Relaxed structures: Fdd2 TiP2S6(100) on Cmcm Ta3N5(110)

1 cell of TiP2S6(100) on 2 of Ta3N5(110), with [010] along [1-10]; the film is strained by −1.1% and −2.5% in the plane and +1.3% along its normal. The learned potential PET-MAD placed the film on the substrate, for up to three pairs of terminations. DFT then relaxed up to 6 Å on each side of the interface, with the rest of the substrate held and the rest of the film rigid, and the same atoms of each slab alone.

The strained slab of Fdd2 TiP2S6(100) alone (20 P, 60 S and 10 Ti atoms), relaxed in r2SCAN+rVV10:
90
Lattice="-10.9487 0 0 -5.4743 -10.272 0 0 0 34.56" pbc="T T F"
S -11.16 -3.48 6.749
S -0.872 -0.086 6.95
P -11.14 -1.898 7.817
S -14.28 -8.348 8.226
S -3.876 -5.041 8.562
S -3.522 -1.901 8.749
Ti -5.283 -9.579 8.819
S -9.455 -1.293 8.847
P -4.202 -6.873 9.305
P -1.647 -1.849 9.513
S -6.099 -7.441 9.674
S -6.24 -3.343 10.343
Ti -3.802 -3.524 10.502
S -1.308 -0.063 10.49
S -6.361 -0.034 10.632
S -12.142 -6.959 10.724
S -12.346 -3.427 10.742
P -14.099 -6.891 11.252
P -5.907 -1.777 11.556
S -3.788 -5.246 12.227
S -14.5 -8.555 12.32
S -9.622 -8.49 12.33
S -4.043 -1.948 12.332
Ti -12.044 -8.678 12.425
S -9.504 -5.17 12.584
S -9.138 -1.912 12.581
P -7.256 -1.765 13.302
P -10 -6.903 13.511
S -11.87 -7.059 14.246
S -6.741 -0.045 14.234
S -11.753 -3.346 14.26
Ti -9.332 -3.554 14.378
S -6.778 -7.06 14.495
S -6.904 -3.344 14.489
S -0.95 -0.044 14.51
P -8.644 -6.904 15.245
P -11.386 -1.765 15.44
S -15.106 -8.483 16.198
S -9.17 -5.184 16.17
S -9.519 -1.925 16.186
Ti -6.58 -8.686 16.305
S -9.007 -8.488 16.42
S -4.012 -5.181 16.449
S -3.663 -1.921 16.439
P -1.793 -1.766 17.175
P -4.525 -6.903 17.378
S -6.396 -7.059 18.113
S -6.279 -3.346 18.127
S -1.267 -0.045 18.101
Ti -3.857 -3.554 18.245
S -12.253 -7.06 18.362
S -12.378 -3.344 18.356
S -6.424 -0.044 18.377
P -14.118 -6.904 19.112
P -5.912 -1.765 19.307
S -3.695 -5.184 20.037
S -9.632 -8.483 20.065
S -4.045 -1.925 20.053
Ti -12.054 -8.686 20.173
S -14.482 -8.488 20.287
S -9.486 -5.181 20.316
S -9.137 -1.921 20.306
P -7.268 -1.766 21.042
P -10 -6.903 21.245
S -11.879 -7.033 21.96
S -6.748 -0.041 21.97
Ti -9.307 -3.558 22.125
S -6.801 -7.075 22.224
S -11.758 -3.406 22.205
S -6.886 -3.359 22.212
S -1.074 -0.113 22.309
P -8.658 -6.917 23.006
P -11.347 -1.749 23.27
S -15.095 -8.54 23.803
S -9.4 -1.813 23.81
S -9.126 -5.177 23.929
Ti -6.543 -8.665 24.041
S -4.077 -5.184 24.035
S -8.992 -8.487 24.21
S -3.347 -2.284 24.849
P -4.414 -6.951 25.015
P -1.444 -1.731 25.234
S -12.23 -6.424 25.708
Ti -2.581 -4.415 25.727
S -6.288 -7.007 25.771
S -6.586 -10.18 25.989
S -11.552 -3.215 26.311
P -13.906 -7.012 26.724
S -3.647 -5.217 27.593
S -13.942 -8.607 27.765
